Relaxed structures from a DFT study of Cl at the Σ7 (321)[-111] symmetric tilt grain boundary in fcc Ir

They can include metastable forms and reference structures, such as a clean host or a free molecule. Learned potentials proposed many of the starting structures, and made any amorphous part.

A periodic cell (1 Cl and 143 Ir atoms), relaxed in r2SCAN with the first 24 atoms held:
144
Lattice="8.8796 -4.1531 0 2.2199 8.3061 0 0 0 25.2326" pbc="T T T"
Ir 6.044 -2.515 0.535
Ir 3.824 1.638 0.535
Ir 1.605 5.791 0.535
Ir 3.997 -0.877 0.887
Ir 1.778 3.276 0.887
Ir 8.437 3.276 0.887
Ir 1.645 0.376 1.403
Ir 8.305 0.376 1.403
Ir 6.084 4.529 1.403
Ir 8.294 -2.226 1.959
Ir 6.074 1.927 1.959
Ir 3.854 6.08 1.959
Ir 4.964 -2.226 23.273
Ir 2.744 1.927 23.273
Ir 9.404 1.927 23.273
Ir 4.974 0.376 23.83
Ir 2.755 4.529 23.83
Ir 9.414 4.529 23.83
Ir 7.328 -0.877 24.346
Ir 5.107 3.276 24.346
Ir 2.888 7.429 24.346
Ir 0.495 1.638 24.697
Ir 7.154 1.638 24.697
Ir 4.934 5.791 24.697
Ir 6.105 -0.738 2.469
Ir 3.889 3.413 2.467
Ir 10.546 3.415 2.468
Ir 3.872 0.731 2.972
Ir 1.652 4.887 2.972
Ir 8.313 4.887 2.974
Ir 1.659 2.226 3.479
Ir 8.312 2.221 3.475
Ir 6.096 6.372 3.472
Ir 1.666 -0.442 3.991
Ir 8.323 -0.441 3.988
Ir 6.106 3.713 3.993
Ir 8.319 -3.111 4.494
Ir 6.098 1.038 4.5
Ir 3.88 5.196 4.498
Ir 6.108 -1.635 5.043
Ir 3.905 2.521 5.044
Ir 10.544 2.52 5.035
Ir 3.886 -0.161 5.547
Ir 1.666 3.988 5.535
Ir 8.328 3.998 5.55
Ir 1.652 1.327 6.021
Ir 8.31 1.332 6.029
Ir 6.094 5.481 6.033
Ir 8.329 -1.321 6.574
Ir 6.113 2.823 6.573
Ir 3.874 6.986 6.58
Ir 3.877 4.314 7.049
Ir 10.524 4.327 7.049
Ir 6.095 0.165 7.063
Ir 1.636 5.772 7.537
Ir 6.103 -2.528 7.583
Ir 3.879 1.639 7.567
Ir 3.893 -1.036 8.106
Ir 1.666 3.126 8.099
Ir 8.348 3.113 8.131
Ir 1.668 0.503 8.561
Ir 8.317 0.492 8.614
Ir 6.103 4.597 8.609
Ir 8.303 -2.161 9.13
Ir 6.108 1.944 9.139
Ir 3.898 6.011 9.105
Ir 6.108 -0.722 9.647
Ir 3.889 3.406 9.636
Cl 2.278 7.517 9.876
Ir 3.885 0.752 10.138
Ir 8.288 4.912 10.116
Ir 1.624 4.844 10.158
Ir 1.668 2.244 10.662
Ir 8.306 2.214 10.665
Ir 6.116 6.383 10.675
Ir 8.335 -0.381 11.233
Ir 6.129 3.778 11.218
Ir 1.818 -0.281 11.359
Ir 8.195 -3.22 11.717
Ir 5.975 0.871 11.75
Ir 3.775 5.051 11.723
Ir 10.591 2.533 12.038
Ir 6.153 -1.649 12.082
Ir 3.939 2.531 12.078
Ir 9.514 -1.622 13.164
Ir 7.283 2.512 13.156
Ir 5.091 6.649 13.194
Ir 9.357 0.913 13.525
Ir 7.12 5.02 13.525
Ir 2.708 0.9 13.558
Ir 5.036 -0.379 14.035
Ir 2.803 3.764 14.034
Ir 9.467 3.768 14.019
Ir 7.254 -1.931 14.576
Ir 5.027 2.219 14.576
Ir 2.809 6.374 14.567
Ir 0.566 0.74 15.09
Ir 7.228 0.738 15.094
Ir 5.002 4.882 15.105
Ir 2.789 -0.74 15.619
Ir 9.447 -0.735 15.602
Ir 7.23 3.412 15.605
Ir 5.015 -2.224 16.098
Ir 2.789 1.932 16.114
Ir 9.453 1.932 16.099
Ir 5.005 0.44 16.626
Ir 2.782 4.593 16.624
Ir 9.444 4.594 16.618
Ir 7.225 -1.042 17.127
Ir 5.006 3.106 17.132
Ir 2.786 7.263 17.124
Ir 0.557 1.635 17.667
Ir 7.217 1.632 17.667
Ir 4.996 5.784 17.67
Ir 2.778 0.156 18.177
Ir 9.437 0.157 18.174
Ir 7.218 4.308 18.173
Ir 5.01 -1.333 18.658
Ir 2.79 2.824 18.663
Ir 9.45 2.823 18.654
Ir 7.212 -2.829 19.202
Ir 4.992 1.324 19.206
Ir 2.772 5.479 19.203
Ir 0.563 -0.162 19.685
Ir 7.224 -0.163 19.688
Ir 5.004 3.989 19.689
Ir 9.444 -1.639 20.194
Ir 7.225 2.513 20.194
Ir 5.004 6.666 20.196
Ir 2.776 1.036 20.732
Ir 9.436 1.037 20.731
Ir 7.216 5.189 20.731
Ir 5.001 -0.447 21.239
Ir 2.782 3.708 21.241
Ir 9.441 3.708 21.238
Ir 7.208 -1.937 21.763
Ir 4.989 2.215 21.766
Ir 2.768 6.37 21.764
Ir 0.548 0.733 22.259
Ir 7.209 0.732 22.258
Ir 4.989 4.885 22.259
Ir 2.78 -0.742 22.763
Ir 9.439 -0.742 22.762
Ir 7.22 3.411 22.762

A periodic cell (1 Cl and 144 Ir atoms), relaxed in r2SCAN with the first 24 atoms held:
145
Lattice="8.8796 -4.1531 0 2.2199 8.3061 0 0 0 25.2326" pbc="T T T"
Ir 6.044 -2.515 0.535
Ir 3.824 1.638 0.535
Ir 1.605 5.791 0.535
Ir 3.997 -0.877 0.887
Ir 1.778 3.276 0.887
Ir 8.437 3.276 0.887
Ir 1.645 0.376 1.403
Ir 8.305 0.376 1.403
Ir 6.084 4.529 1.403
Ir 8.294 -2.226 1.959
Ir 6.074 1.927 1.959
Ir 3.854 6.08 1.959
Ir 4.964 -2.226 23.273
Ir 2.744 1.927 23.273
Ir 9.404 1.927 23.273
Ir 4.974 0.376 23.83
Ir 2.755 4.529 23.83
Ir 9.414 4.529 23.83
Ir 7.328 -0.877 24.346
Ir 5.107 3.276 24.346
Ir 2.888 7.429 24.346
Ir 0.495 1.638 24.697
Ir 7.154 1.638 24.697
Ir 4.934 5.791 24.697
Ir 6.115 -0.745 2.449
Ir 3.894 3.406 2.454
Ir 10.554 3.406 2.453
Ir 3.88 0.72 2.962
Ir 1.663 4.873 2.964
Ir 8.323 4.871 2.961
Ir 8.326 2.203 3.45
Ir 6.104 6.356 3.436
Ir 1.666 2.201 3.455
Ir 1.679 -0.47 3.981
Ir 8.341 -0.459 3.971
Ir 6.119 3.692 3.969
Ir 8.337 -3.137 4.483
Ir 6.117 1.014 4.477
Ir 3.895 5.166 4.482
Ir 6.125 -1.671 4.997
Ir 3.907 2.491 5.007
Ir 10.562 2.494 5.004
Ir 3.908 -0.19 5.521
Ir 1.688 3.966 5.522
Ir 8.347 3.96 5.522
Ir 1.678 1.297 6.001
Ir 8.342 1.299 6
Ir 6.115 5.447 5.974
Ir 8.354 -1.368 6.537
Ir 6.14 2.788 6.528
Ir 3.915 6.942 6.534
Ir 6.14 0.106 7
Ir 3.904 4.281 7.033
Ir 10.567 4.274 7.036
Ir 6.126 -2.557 7.516
Ir 3.908 1.57 7.508
Ir 1.685 5.763 7.529
Ir 3.916 -1.114 8.063
Ir 1.71 3.059 8.052
Ir 8.37 3.07 8.081
Ir 6.117 4.572 8.532
Ir 1.702 0.386 8.566
Ir 8.355 0.391 8.572
Ir 6.131 1.824 9.016
Ir 8.362 -2.264 9.08
Ir 3.929 6.047 9.099
Ir 6.148 -0.801 9.573
Ir 3.941 3.311 9.552
Ir 10.612 3.367 9.614
Ir 1.708 4.794 9.999
Ir 3.938 0.642 10.061
Ir 8.364 4.874 10.102
Ir 1.704 2.16 10.604
Ir 6.14 6.304 10.642
Ir 8.425 2.168 10.667
Ir 6.287 3.576 10.871
Ir 1.721 -0.417 11.171
Ir 8.401 -0.409 11.176
Ir 8.276 -3.18 11.611
Ir 6.118 0.896 11.625
Ir 3.913 2.181 12.049
Cl 2.871 4.855 11.981
Ir 6.197 -1.636 12.058
Ir 10.591 2.679 12.151
Ir 5.069 4.232 12.827
Ir 7.254 2.645 13.145
Ir 9.452 -1.595 13.184
Ir 5.085 6.743 13.159
Ir 2.551 0.896 13.573
Ir 9.25 0.963 13.564
Ir 7.217 5.256 13.736
Ir 5.04 -0.315 14.023
Ir 2.739 3.752 14.13
Ir 9.426 3.813 14.103
Ir 7.228 -1.857 14.612
Ir 4.991 2.271 14.625
Ir 2.776 6.463 14.634
Ir 7.173 0.797 15.119
Ir 0.503 0.799 15.153
Ir 4.985 5.018 15.24
Ir 9.422 -0.674 15.645
Ir 2.751 -0.665 15.65
Ir 7.216 3.449 15.658
Ir 2.77 1.988 16.133
Ir 9.433 1.983 16.13
Ir 4.985 -2.152 16.201
Ir 4.976 0.5 16.657
Ir 9.409 4.644 16.67
Ir 2.761 4.658 16.685
Ir 7.199 -0.982 17.164
Ir 4.992 3.171 17.181
Ir 2.767 7.32 17.185
Ir 0.535 1.684 17.701
Ir 7.2 1.677 17.7
Ir 4.976 5.847 17.757
Ir 2.756 0.2 18.203
Ir 9.422 0.204 18.198
Ir 7.198 4.35 18.214
Ir 4.989 -1.292 18.71
Ir 2.771 2.862 18.693
Ir 9.433 2.864 18.689
Ir 7.198 -2.786 19.231
Ir 4.977 1.358 19.225
Ir 2.758 5.517 19.233
Ir 0.55 -0.125 19.717
Ir 7.209 -0.13 19.714
Ir 4.991 4.021 19.724
Ir 9.43 -1.606 20.22
Ir 7.213 2.54 20.219
Ir 4.993 6.707 20.258
Ir 2.766 1.063 20.746
Ir 9.423 1.06 20.749
Ir 7.208 5.213 20.753
Ir 4.991 -0.419 21.27
Ir 2.769 3.731 21.257
Ir 9.432 3.729 21.257
Ir 7.203 -1.917 21.782
Ir 4.982 2.233 21.778
Ir 2.761 6.391 21.784
Ir 0.542 0.747 22.27
Ir 7.202 0.745 22.272
Ir 4.982 4.895 22.273
Ir 2.778 -0.726 22.787
Ir 9.438 -0.728 22.779
Ir 7.218 3.423 22.777

A slab (1 Cl and 143 Ir atoms), relaxed in r2SCAN with the first 24 atoms held:
144
Lattice="8.8796 -4.1531 0 2.2199 8.3061 0 0 0 37.08" pbc="T T F"
Ir 4.966 -2.221 16.586
Ir 2.746 1.932 16.586
Ir 9.406 1.932 16.586
Ir 4.966 0.387 17.135
Ir 2.747 4.539 17.135
Ir 9.406 4.539 17.135
Ir 7.329 -0.869 17.655
Ir 5.109 3.284 17.655
Ir 2.889 7.437 17.655
Ir 0.492 1.646 18.005
Ir 7.152 1.646 18.005
Ir 4.932 5.799 18.005
Ir 6.042 -2.507 19.076
Ir 3.822 1.646 19.076
Ir 1.602 5.799 19.076
Ir 3.999 -0.869 19.426
Ir 1.779 3.284 19.426
Ir 8.438 3.284 19.426
Ir 1.636 0.387 19.946
Ir 8.297 0.386 19.946
Ir 6.076 4.539 19.946
Ir 8.296 -2.221 20.495
Ir 6.076 1.932 20.495
Ir 3.856 6.085 20.495
Ir 9.526 -1.605 6.496
Ir 7.306 2.548 6.496
Ir 5.086 6.701 6.496
Ir 2.789 1.036 6.933
Ir 9.449 1.036 6.933
Ir 7.229 5.189 6.933
Ir 4.989 -0.463 7.405
Ir 2.77 3.69 7.405
Ir 9.429 3.69 7.405
Ir 7.229 -1.944 7.844
Ir 5.009 2.21 7.844
Ir 2.789 6.363 7.844
Ir 0.527 0.702 8.302
Ir 7.187 0.702 8.302
Ir 4.967 4.855 8.302
Ir 2.757 -0.736 8.905
Ir 9.417 -0.736 8.905
Ir 7.197 3.417 8.906
Ir 5.003 -2.207 9.434
Ir 2.783 1.946 9.434
Ir 9.443 1.946 9.434
Ir 5.009 0.461 9.933
Ir 2.789 4.614 9.933
Ir 9.449 4.614 9.933
Ir 7.226 -1.017 10.425
Ir 5.006 3.137 10.425
Ir 2.786 7.29 10.425
Ir 0.546 1.647 10.956
Ir 7.206 1.647 10.956
Ir 4.986 5.8 10.956
Ir 2.766 0.162 11.446
Ir 9.426 0.162 11.446
Ir 7.206 4.315 11.446
Ir 4.996 -1.328 11.952
Ir 2.776 2.825 11.952
Ir 9.436 2.825 11.952
Ir 7.205 -2.829 12.494
Ir 4.985 1.325 12.494
Ir 2.765 5.478 12.493
Ir 0.56 -0.159 12.984
Ir 7.219 -0.159 12.984
Ir 5 3.995 12.984
Ir 9.44 -1.636 13.5
Ir 7.22 2.517 13.499
Ir 5 6.67 13.499
Ir 2.777 1.043 14.032
Ir 9.437 1.043 14.032
Ir 7.217 5.196 14.031
Ir 4.998 -0.442 14.543
Ir 2.778 3.711 14.542
Ir 9.438 3.711 14.543
Ir 7.205 -1.934 15.062
Ir 4.985 2.219 15.062
Ir 2.765 6.372 15.061
Ir 0.547 0.732 15.56
Ir 7.207 0.732 15.559
Ir 4.987 4.885 15.559
Ir 2.777 -0.742 16.059
Ir 9.436 -0.742 16.059
Ir 7.217 3.411 16.059
Ir 6.108 -0.742 21.022
Ir 3.888 3.415 21.022
Ir 10.547 3.413 21.02
Ir 3.874 0.735 21.519
Ir 1.659 4.889 21.521
Ir 8.317 4.887 21.517
Ir 1.655 2.222 22.016
Ir 8.314 2.221 22.015
Ir 6.092 6.377 22.022
Ir 1.668 -0.438 22.544
Ir 8.33 -0.44 22.532
Ir 6.11 3.715 22.535
Ir 6.106 1.042 23.044
Ir 8.323 -3.117 23.063
Ir 3.883 5.199 23.056
Ir 6.111 -1.637 23.578
Ir 3.889 2.521 23.58
Ir 10.547 2.519 23.585
Ir 3.886 -0.16 24.094
Ir 1.671 4 24.099
Ir 8.323 3.988 24.094
Ir 1.655 1.342 24.59
Ir 8.318 1.325 24.583
Ir 6.094 5.476 24.586
Ir 8.33 -1.328 25.132
Ir 6.099 2.825 25.119
Ir 3.886 6.989 25.137
Ir 6.1 0.156 25.622
Ir 3.88 4.318 25.644
Ir 10.54 4.318 25.625
Ir 6.101 -2.513 26.116
Ir 3.882 1.634 26.111
Ir 1.663 5.812 26.132
Ir 3.891 -1.022 26.652
Ir 1.681 3.123 26.657
Ir 8.335 3.137 26.655
Ir 8.344 0.468 27.127
Ir 6.124 4.612 27.146
Ir 1.67 0.446 27.203
Ir 8.333 -2.219 27.643
Ir 6.085 1.928 27.631
Ir 3.876 6.113 27.68
Ir 6.093 -0.744 28.156
Ir 3.863 3.441 28.184
Ir 10.514 3.395 28.254
Ir 3.863 0.713 28.748
Ir 1.658 4.904 28.733
Ir 8.321 4.842 28.784
Ir 8.297 2.188 29.162
Ir 6.148 6.37 29.21
Ir 1.688 2.229 29.254
Ir 8.351 -0.415 29.648
Ir 1.629 -0.452 29.705
Ir 6.116 3.676 29.662
Ir 8.344 -3.006 30.104
Ir 6.105 1.025 30.143
Ir 3.962 5.137 30.152
Ir 6.209 -1.564 30.576
Ir 3.99 2.527 30.584
Cl 3.721 6.759 31.85

A slab (1 Cl and 143 Ir atoms), relaxed in r2SCAN with the first 24 atoms held:
144
Lattice="8.8796 -4.1531 0 2.2199 8.3061 0 0 0 37.08" pbc="T T F"
Ir 4.966 -2.221 16.586
Ir 2.746 1.932 16.586
Ir 9.406 1.932 16.586
Ir 4.966 0.387 17.135
Ir 2.747 4.539 17.135
Ir 9.406 4.539 17.135
Ir 7.329 -0.869 17.655
Ir 5.109 3.284 17.655
Ir 2.889 7.437 17.655
Ir 0.492 1.646 18.005
Ir 7.152 1.646 18.005
Ir 4.932 5.799 18.005
Ir 6.042 -2.507 19.076
Ir 3.822 1.646 19.076
Ir 1.602 5.799 19.076
Ir 3.999 -0.869 19.426
Ir 1.779 3.284 19.426
Ir 8.438 3.284 19.426
Ir 1.636 0.387 19.946
Ir 8.297 0.386 19.946
Ir 6.076 4.539 19.946
Ir 8.296 -2.221 20.495
Ir 6.076 1.932 20.495
Ir 3.856 6.085 20.495
Ir 9.525 -1.605 6.496
Ir 7.305 2.548 6.496
Ir 5.085 6.701 6.496
Ir 2.789 1.036 6.933
Ir 9.448 1.036 6.933
Ir 7.228 5.189 6.933
Ir 4.989 -0.463 7.405
Ir 2.769 3.69 7.405
Ir 9.429 3.69 7.405
Ir 7.229 -1.944 7.844
Ir 5.009 2.21 7.844
Ir 2.789 6.363 7.844
Ir 0.526 0.702 8.301
Ir 7.186 0.702 8.302
Ir 4.966 4.855 8.302
Ir 2.757 -0.736 8.905
Ir 9.417 -0.736 8.905
Ir 7.197 3.417 8.906
Ir 5.003 -2.207 9.434
Ir 2.783 1.946 9.434
Ir 9.443 1.946 9.434
Ir 5.009 0.461 9.933
Ir 2.789 4.614 9.933
Ir 9.449 4.614 9.933
Ir 7.226 -1.017 10.425
Ir 5.006 3.137 10.425
Ir 2.786 7.29 10.425
Ir 0.546 1.647 10.956
Ir 7.205 1.647 10.956
Ir 4.986 5.8 10.956
Ir 2.766 0.162 11.446
Ir 9.426 0.162 11.446
Ir 7.206 4.315 11.446
Ir 4.996 -1.328 11.952
Ir 2.776 2.825 11.952
Ir 9.435 2.825 11.952
Ir 7.204 -2.829 12.494
Ir 4.984 1.325 12.494
Ir 2.765 5.478 12.493
Ir 0.559 -0.159 12.984
Ir 7.219 -0.159 12.984
Ir 4.999 3.995 12.984
Ir 9.439 -1.636 13.5
Ir 7.22 2.517 13.499
Ir 5 6.67 13.499
Ir 2.777 1.043 14.032
Ir 9.437 1.043 14.032
Ir 7.217 5.196 14.032
Ir 4.998 -0.442 14.543
Ir 2.778 3.711 14.542
Ir 9.438 3.711 14.543
Ir 7.205 -1.934 15.062
Ir 4.985 2.219 15.061
Ir 2.765 6.372 15.061
Ir 0.547 0.732 15.56
Ir 7.207 0.732 15.559
Ir 4.987 4.885 15.56
Ir 2.777 -0.742 16.059
Ir 9.437 -0.742 16.059
Ir 7.217 3.411 16.06
Ir 6.105 -0.742 21.022
Ir 3.886 3.412 21.024
Ir 10.547 3.412 21.018
Ir 3.874 0.736 21.523
Ir 1.657 4.889 21.52
Ir 8.319 4.888 21.519
Ir 1.653 2.22 22.019
Ir 8.314 2.223 22.015
Ir 6.092 6.374 22.016
Ir 1.669 -0.437 22.542
Ir 8.329 -0.438 22.531
Ir 6.109 3.714 22.535
Ir 6.105 1.045 23.045
Ir 8.323 -3.119 23.062
Ir 3.884 5.2 23.051
Ir 6.106 -1.636 23.576
Ir 3.888 2.52 23.584
Ir 10.547 2.518 23.585
Ir 3.885 -0.159 24.097
Ir 1.67 4.002 24.096
Ir 8.323 3.993 24.095
Ir 1.654 1.336 24.599
Ir 8.319 1.331 24.584
Ir 6.093 5.481 24.587
Ir 8.322 -1.318 25.107
Ir 6.102 2.829 25.123
Ir 3.886 6.985 25.134
Ir 6.097 0.159 25.622
Ir 3.88 4.319 25.632
Ir 10.539 4.325 25.628
Ir 6.102 -2.507 26.117
Ir 3.884 1.649 26.131
Ir 1.663 5.812 26.137
Ir 1.667 3.125 26.64
Ir 3.89 -1.021 26.655
Ir 8.333 3.139 26.652
Ir 8.338 0.462 27.122
Ir 1.671 0.447 27.188
Ir 6.13 4.617 27.154
Ir 6.086 1.927 27.635
Ir 8.336 -2.224 27.666
Ir 3.872 6.121 27.677
Ir 6.091 -0.745 28.158
Ir 3.856 3.421 28.159
Ir 10.512 3.396 28.233
Ir 1.656 4.909 28.741
Ir 3.85 0.696 28.765
Ir 8.332 4.856 28.767
Ir 1.691 2.247 29.219
Ir 8.303 2.184 29.155
Ir 6.126 6.37 29.254
Ir 8.343 -0.425 29.645
Ir 1.628 -0.515 29.727
Ir 6.129 3.669 29.666
Ir 6.104 1.034 30.141
Ir 3.985 5.128 30.104
Ir 8.354 -3.026 30.163
Ir 6.185 -1.551 30.579
Ir 3.979 2.556 30.573
Cl 0.599 -0.075 31.864

A slab (1 Cl and 144 Ir atoms), relaxed in r2SCAN with the first 24 atoms held:
145
Lattice="8.8796 -4.1531 0 2.2199 8.3061 0 0 0 37.08" pbc="T T F"
Ir 4.966 -2.221 16.586
Ir 2.746 1.932 16.586
Ir 9.406 1.932 16.586
Ir 4.966 0.387 17.135
Ir 2.747 4.539 17.135
Ir 9.406 4.539 17.135
Ir 7.329 -0.869 17.655
Ir 5.109 3.284 17.655
Ir 2.889 7.437 17.655
Ir 0.492 1.646 18.005
Ir 7.152 1.646 18.005
Ir 4.932 5.799 18.005
Ir 6.042 -2.507 19.076
Ir 3.822 1.646 19.076
Ir 1.602 5.799 19.076
Ir 3.999 -0.869 19.426
Ir 1.779 3.284 19.426
Ir 8.438 3.284 19.426
Ir 1.636 0.387 19.946
Ir 8.297 0.386 19.946
Ir 6.076 4.539 19.946
Ir 8.296 -2.221 20.495
Ir 6.076 1.932 20.495
Ir 3.856 6.085 20.495
Ir 9.525 -1.605 6.496
Ir 7.306 2.548 6.496
Ir 5.086 6.701 6.496
Ir 2.789 1.036 6.933
Ir 9.448 1.036 6.933
Ir 7.229 5.189 6.933
Ir 4.989 -0.463 7.405
Ir 2.769 3.69 7.405
Ir 9.429 3.69 7.405
Ir 7.229 -1.943 7.844
Ir 5.009 2.21 7.844
Ir 2.789 6.363 7.844
Ir 0.527 0.702 8.302
Ir 7.186 0.702 8.302
Ir 4.966 4.855 8.301
Ir 2.757 -0.736 8.905
Ir 9.417 -0.736 8.905
Ir 7.197 3.417 8.905
Ir 5.003 -2.207 9.434
Ir 2.783 1.946 9.434
Ir 9.443 1.946 9.434
Ir 5.009 0.461 9.933
Ir 2.789 4.614 9.933
Ir 9.449 4.614 9.933
Ir 7.226 -1.016 10.425
Ir 5.006 3.137 10.425
Ir 2.786 7.29 10.425
Ir 0.546 1.647 10.956
Ir 7.205 1.647 10.956
Ir 4.986 5.8 10.956
Ir 2.766 0.162 11.446
Ir 9.426 0.162 11.446
Ir 7.206 4.315 11.446
Ir 4.996 -1.328 11.952
Ir 2.776 2.825 11.952
Ir 9.436 2.825 11.952
Ir 7.204 -2.828 12.494
Ir 4.984 1.324 12.494
Ir 2.764 5.478 12.494
Ir 0.56 -0.158 12.984
Ir 7.219 -0.158 12.984
Ir 4.999 3.995 12.984
Ir 9.439 -1.636 13.5
Ir 7.219 2.517 13.5
Ir 5 6.67 13.5
Ir 2.777 1.043 14.031
Ir 9.437 1.043 14.032
Ir 7.217 5.196 14.031
Ir 4.998 -0.442 14.543
Ir 2.778 3.711 14.543
Ir 9.438 3.711 14.543
Ir 7.205 -1.934 15.062
Ir 4.985 2.219 15.062
Ir 2.765 6.372 15.062
Ir 0.547 0.732 15.56
Ir 7.207 0.732 15.559
Ir 4.987 4.885 15.559
Ir 2.777 -0.742 16.059
Ir 9.436 -0.742 16.06
Ir 7.216 3.411 16.059
Ir 6.106 -0.741 21.021
Ir 3.886 3.411 21.021
Ir 10.547 3.411 21.019
Ir 3.878 0.732 21.522
Ir 1.658 4.886 21.52
Ir 8.317 4.887 21.52
Ir 1.656 2.221 22.02
Ir 8.315 2.221 22.018
Ir 6.095 6.373 22.019
Ir 1.668 -0.44 22.536
Ir 8.329 -0.439 22.534
Ir 6.108 3.712 22.536
Ir 6.107 1.045 23.049
Ir 3.887 5.197 23.05
Ir 8.327 -3.11 23.05
Ir 6.109 -1.634 23.58
Ir 3.891 2.519 23.581
Ir 10.548 2.515 23.58
Ir 3.891 -0.157 24.098
Ir 1.669 3.996 24.099
Ir 8.325 3.993 24.094
Ir 1.657 1.327 24.588
Ir 8.315 1.326 24.586
Ir 6.094 5.478 24.585
Ir 8.326 -1.325 25.132
Ir 6.104 2.826 25.13
Ir 3.886 6.98 25.129
Ir 6.1 0.164 25.637
Ir 3.878 4.315 25.636
Ir 10.537 4.323 25.605
Ir 6.098 -2.506 26.119
Ir 3.877 1.648 26.127
Ir 1.659 5.806 26.122
Ir 3.895 -1.016 26.655
Ir 1.677 3.138 26.666
Ir 8.343 3.14 26.657
Ir 1.673 0.457 27.147
Ir 8.343 0.461 27.142
Ir 6.122 4.618 27.146
Ir 8.331 -2.226 27.646
Ir 3.887 6.099 27.645
Ir 6.122 1.947 27.653
Ir 6.086 -0.741 28.176
Ir 3.868 3.412 28.175
Ir 10.518 3.404 28.206
Ir 3.848 0.696 28.77
Ir 1.642 4.881 28.779
Ir 8.293 4.859 28.773
Ir 1.685 2.211 29.243
Ir 8.334 2.205 29.219
Ir 6.121 6.367 29.242
Ir 1.634 -0.48 29.681
Ir 8.321 -0.47 29.668
Ir 6.088 3.693 29.677
Ir 8.357 -3.092 30.131
Ir 6.114 1.032 30.146
Ir 3.935 5.183 30.134
Ir 6.19 -1.595 30.585
Ir 3.973 2.536 30.583
Ir 10.606 2.527 30.675
Cl 10.16 2.435 32.843

A slab (1 Cl and 143 Ir atoms), relaxed in r2SCAN with the first 24 atoms held:
144
Lattice="8.8796 -4.1531 0 2.2199 8.3061 0 0 0 37.08" pbc="T T F"
Ir 4.966 -2.221 16.586
Ir 2.746 1.932 16.586
Ir 9.406 1.932 16.586
Ir 4.966 0.387 17.135
Ir 2.747 4.539 17.135
Ir 9.406 4.539 17.135
Ir 7.329 -0.869 17.655
Ir 5.109 3.284 17.655
Ir 2.889 7.437 17.655
Ir 0.492 1.646 18.005
Ir 7.152 1.646 18.005
Ir 4.932 5.799 18.005
Ir 6.042 -2.507 19.076
Ir 3.822 1.646 19.076
Ir 1.602 5.799 19.076
Ir 3.999 -0.869 19.426
Ir 1.779 3.284 19.426
Ir 8.438 3.284 19.426
Ir 1.636 0.387 19.946
Ir 8.297 0.386 19.946
Ir 6.076 4.539 19.946
Ir 8.296 -2.221 20.495
Ir 6.076 1.932 20.495
Ir 3.856 6.085 20.495
Ir 9.526 -1.605 6.496
Ir 7.306 2.548 6.496
Ir 5.086 6.701 6.496
Ir 2.789 1.036 6.933
Ir 9.449 1.036 6.933
Ir 7.229 5.189 6.933
Ir 4.989 -0.463 7.405
Ir 2.769 3.69 7.405
Ir 9.429 3.69 7.405
Ir 7.229 -1.944 7.844
Ir 5.009 2.209 7.844
Ir 2.789 6.362 7.844
Ir 0.527 0.702 8.301
Ir 7.187 0.702 8.301
Ir 4.967 4.855 8.301
Ir 2.757 -0.736 8.905
Ir 9.417 -0.736 8.905
Ir 7.197 3.417 8.906
Ir 5.003 -2.207 9.434
Ir 2.783 1.946 9.434
Ir 9.443 1.946 9.434
Ir 5.009 0.461 9.933
Ir 2.789 4.614 9.933
Ir 9.449 4.614 9.933
Ir 7.226 -1.017 10.425
Ir 5.006 3.137 10.425
Ir 2.786 7.289 10.425
Ir 0.546 1.647 10.956
Ir 7.206 1.647 10.956
Ir 4.986 5.8 10.956
Ir 2.766 0.162 11.446
Ir 9.426 0.162 11.446
Ir 7.206 4.315 11.446
Ir 4.996 -1.328 11.952
Ir 2.776 2.825 11.952
Ir 9.436 2.825 11.952
Ir 7.205 -2.829 12.493
Ir 4.985 1.324 12.493
Ir 2.765 5.478 12.494
Ir 0.56 -0.159 12.985
Ir 7.219 -0.159 12.984
Ir 5 3.994 12.984
Ir 9.44 -1.636 13.5
Ir 7.22 2.517 13.5
Ir 5 6.67 13.5
Ir 2.777 1.043 14.031
Ir 9.437 1.043 14.032
Ir 7.217 5.196 14.031
Ir 4.998 -0.442 14.543
Ir 2.779 3.711 14.543
Ir 9.438 3.711 14.543
Ir 7.205 -1.934 15.062
Ir 4.985 2.219 15.062
Ir 2.765 6.373 15.062
Ir 0.547 0.732 15.56
Ir 7.207 0.732 15.559
Ir 4.987 4.885 15.559
Ir 2.777 -0.742 16.06
Ir 9.437 -0.742 16.06
Ir 7.216 3.411 16.059
Ir 6.107 -0.739 21.022
Ir 3.887 3.411 21.02
Ir 10.546 3.413 21.015
Ir 3.874 0.734 21.522
Ir 1.657 4.886 21.52
Ir 8.317 4.887 21.519
Ir 1.655 2.22 22.015
Ir 8.314 2.222 22.018
Ir 6.095 6.376 22.017
Ir 1.665 -0.448 22.545
Ir 8.33 -0.44 22.533
Ir 6.109 3.718 22.539
Ir 6.106 1.044 23.047
Ir 3.884 5.197 23.046
Ir 8.321 -3.111 23.05
Ir 6.109 -1.633 23.58
Ir 3.893 2.52 23.581
Ir 10.543 2.514 23.576
Ir 3.887 -0.146 24.108
Ir 1.674 3.995 24.093
Ir 8.326 3.996 24.101
Ir 1.654 1.324 24.578
Ir 8.312 1.327 24.582
Ir 6.091 5.482 24.584
Ir 8.327 -1.331 25.13
Ir 6.106 2.831 25.126
Ir 3.886 6.981 25.127
Ir 6.105 0.165 25.636
Ir 3.883 4.318 25.64
Ir 10.539 4.314 25.616
Ir 6.098 -2.505 26.121
Ir 3.886 1.645 26.126
Ir 1.662 5.804 26.112
Ir 1.685 3.138 26.635
Ir 3.889 -1.013 26.652
Ir 8.347 3.141 26.661
Ir 8.322 0.448 27.133
Ir 1.685 0.463 27.134
Ir 6.109 4.623 27.165
Ir 6.113 1.946 27.641
Ir 8.336 -2.223 27.65
Ir 3.907 6.08 27.697
Ir 6.08 -0.73 28.173
Ir 10.533 3.392 28.222
Ir 3.855 3.454 28.197
Ir 1.612 4.869 28.662
Ir 3.854 0.731 28.84
Ir 8.302 4.852 28.789
Ir 1.682 2.222 29.191
Ir 8.335 2.2 29.222
Ir 6.141 6.37 29.18
Ir 1.646 -0.426 29.645
Ir 6.127 3.67 29.635
Ir 8.31 -0.459 29.674
Ir 8.339 -3.098 30.133
Ir 6.112 1.054 30.148
Ir 6.184 -1.596 30.586
Ir 3.973 2.648 30.607
Ir 2.071 6.407 30.575
Cl 3.056 4.622 31.792
